Relaxed point defects in Ag2HgSnSe3S (Cm)

Each is one defect in a periodic cell, named by the atoms that it adds and removes. Nearby atoms may have rearranged, and its site needn't be the most stable one. Unless it was free, the lattice is the bulk crystal's, which may come from another functional.

Au in place of one Hg atom (Ag12AuHg5S6Se18Sn6, charge +1), loosely relaxed in r2SCAN+rVV10:
48
Lattice="4.1238 8.426 -6.0805 4.1979 8.426 6.0722 8.3217 -8.426 -0.0083" pbc="T T T"
S 8.276 4.25 -4.539
S 4.215 8.432 -4.484
Sn 10.503 -0.009 -3.171
Au 6.422 8.361 -3.166
Hg 6.402 -0.003 -3.112
Hg 10.538 4.186 -3.12
Sn 6.286 4.277 -3.126
Se 6.17 -2.187 -1.583
Se 10.347 -2.031 -1.601
Se 1.987 2.026 -1.597
Se 10.355 2.011 -1.59
Se 6.169 2.212 -1.601
Se 14.495 6.191 -1.59
Se 6.156 6.337 -1.604
Se 10.314 6.388 -1.61
Se 10.318 10.449 -1.584
Se 6.18 10.476 -1.645
Ag 8.209 -6.511 0.041
Ag 4.044 -2.24 0.016
Ag 8.232 -1.918 0.002
Ag 8.219 1.938 -0.01
Ag 4.051 2.27 -0.01
Ag 12.447 2.299 -0.025
Ag 4.09 6.14 0.027
Ag 12.37 6.185 -0.006
Ag 8.187 6.505 -0.003
Ag 8.167 10.396 0.017
Ag 12.378 10.738 0.005
Ag 8.215 14.984 0.007
Se 8.487 -4.211 1.308
Se 4.255 0.02 1.322
Se 8.487 4.225 1.291
Se 4.302 8.435 1.325
Se 12.658 8.452 1.302
Se 8.488 12.677 1.295
S 8.3 0.015 1.535
S 4.148 4.193 1.533
S 12.478 4.23 1.509
S 8.332 8.443 1.534
Sn 6.285 -0.001 2.92
Hg 6.411 4.172 2.944
Sn 10.495 4.202 2.925
Sn 6.334 8.417 2.923
Hg 6.418 12.635 2.948
Hg 10.544 -0.047 2.964
Sn 2.165 4.132 2.958
Se 10.37 2.167 4.479
Se 6.2 6.378 4.464

Au in place of one Hg atom (Ag12AuHg5S6Se18Sn6, charge -1), loosely relaxed in r2SCAN+rVV10:
48
Lattice="4.1238 8.426 -6.0805 4.1979 8.426 6.0722 8.3217 -8.426 -0.0083" pbc="T T T"
S 8.275 4.216 -4.535
S 4.177 8.458 -4.522
Au 6.36 7.96 -3.397
Sn 10.504 -0.02 -3.167
Hg 10.532 4.125 -3.147
Sn 6.308 4.198 -3.1
Se 6.16 10.398 -1.813
Se 6.143 -2.22 -1.578
Se 10.345 -2.063 -1.631
Se 2.002 2.009 -1.572
Se 10.364 1.98 -1.566
Se 6.169 2.132 -1.6
Se 6.161 6.212 -1.563
Se 14.535 6.208 -1.562
Se 10.32 6.352 -1.623
Se 10.328 10.412 -1.574
Ag 12.548 2.356 -0.11
Ag 8.08 10.372 -0.106
Ag 8.206 -6.428 0.046
Ag 8.227 -1.883 -0.043
Ag 8.219 1.967 0.002
Ag 4.067 2.357 -0.005
Ag 4.041 6.218 0.03
Ag 12.373 6.172 -0.033
Ag 8.225 6.548 -0.014
Ag 12.395 10.714 -0.018
Ag 4.031 -2.207 0.071
Ag 8.267 14.927 0.052
Se 8.516 -4.144 1.34
Se 4.303 0.077 1.323
Se 8.502 4.248 1.32
Se 12.664 8.436 1.323
Se 4.34 8.499 1.333
Se 8.526 12.604 1.313
S 8.307 0.019 1.548
S 12.477 4.228 1.52
S 8.307 8.479 1.529
S 4.133 4.266 1.561
Hg 10.56 -0.08 2.935
Sn 6.288 -0.032 2.917
Hg 6.39 4.127 2.929
Sn 10.501 4.183 2.936
Sn 6.337 8.403 2.949
Hg 10.565 8.366 2.931
Hg 6.421 12.583 2.914
Sn 2.171 4.136 3.007
Se 10.385 2.145 4.47
Se 6.219 6.352 4.463

Au in place of one Hg atom (Ag12AuHg5S6Se18Sn6, charge +3), loosely relaxed in r2SCAN+rVV10:
48
Lattice="4.1238 8.426 -6.0805 4.1979 8.426 6.0722 8.3217 -8.426 -0.0083" pbc="T T T"
S 10.9 1.547 -5.209
S 11.867 0.03 -4.232
Sn 10.432 8.224 -3.084
Au 7.146 9.394 -3.066
Hg 5.695 0.671 -3.02
Sn 9.93 -0.228 -2.724
Hg 10.905 3.902 -2.693
Sn 5.234 4.591 -2.438
Se 5.956 6.987 -2.158
Se 6.471 -1.851 -1.828
Se 2.402 2.042 -1.724
Se 14.618 6.642 -1.601
Se 10.332 -2.378 -1.473
Se 10.216 6.223 -1.516
Se 10.659 10.282 -1.475
Se 6.258 2.514 -1.353
Se 6.328 10.951 -1.377
Se 9.875 1.922 -1.334
Ag 4.146 -1.835 -0.912
Ag 8.605 -5.965 -0.514
Ag 7.803 6.614 -0.439
Ag 12.259 2.167 -0.339
Ag 12.973 9.807 -0.336
Ag 12.489 6.402 -0.171
Ag 4.476 6.113 -0.128
Ag 8.481 10.155 -0.001
Ag 8.191 -2.266 0.107
Ag 4.226 1.993 0.428
Ag 7.978 14.836 0.451
Ag 8.044 2.099 0.692
S 12.233 4.254 1.17
Se 4.293 8.435 1.175
Se 8.125 4.561 1.285
Se 4.285 -0.386 1.42
Se 8.312 12.493 1.406
S 8.2 -0.18 1.48
S 4.218 4.259 1.544
S 8.14 8.213 1.536
Se 8.617 -4.31 1.577
Se 12.198 8.344 1.582
Hg 10.466 0.219 2.645
Sn 10.292 4.614 2.626
Hg 14.181 4.096 2.689
Sn 6.142 8.374 2.942
Sn 2.355 4.514 3.093
Hg 6.293 4.19 3.224
Se 10.493 2.512 4.082
Se 5.904 6.438 4.656

One Se vacancy (Ag12Hg6S6Se17Sn6), relaxed in r2SCAN+rVV10:
47
Lattice="4.1238 8.426 -6.0805 4.1979 8.426 6.0722 8.3217 -8.426 -0.0083" pbc="T T T"
S 12.298 -0.116 -4.559
S 8.269 4.113 -4.595
Hg 10.518 4.695 -3.53
Hg 6.188 8.308 -3.363
Sn 6.324 4.171 -3.106
Hg 2.272 4.464 -3.031
Sn 10.509 0.551 -2.859
Se 6.305 2.074 -1.654
Se 6.003 10.521 -1.706
Se 6.105 -2.178 -1.594
Se 10.35 -1.817 -1.597
Se 1.993 2.109 -1.642
Se 6.19 6.224 -1.611
Se 14.524 6.216 -1.647
Se 10.302 6.43 -1.591
Se 10.316 10.531 -1.58
Ag 8.228 -1.972 -0.1
Ag 4.128 2.241 -0.149
Ag 4.016 5.964 -0.101
Ag 12.416 6.148 -0.096
Ag 8.074 10.318 -0.142
Ag 8.229 -6.653 -0.028
Ag 8.184 6.596 0.009
Ag 12.376 10.477 0.036
Ag 8.193 14.755 0.049
Ag 4.019 -2.272 0.065
Ag 7.918 1.99 0.325
Ag 12.892 2.232 0.445
Se 8.525 -4.3 1.221
Se 4.328 0.023 1.336
Se 8.543 4.278 1.291
Se 4.362 8.253 1.32
Se 12.845 8.323 1.371
Se 8.513 12.505 1.368
S 4.152 4.113 1.522
S 8.286 -0.09 1.552
S 12.49 4.327 1.583
S 8.327 8.496 1.556
Hg 10.697 8.302 2.78
Hg 10.578 0.019 2.908
Sn 2.165 4.177 2.924
Hg 6.413 4.272 2.898
Sn 6.305 0.074 2.969
Sn 10.507 4.202 2.97
Sn 6.354 8.45 2.97
Se 10.354 2.153 4.481
Se 6.191 6.405 4.502
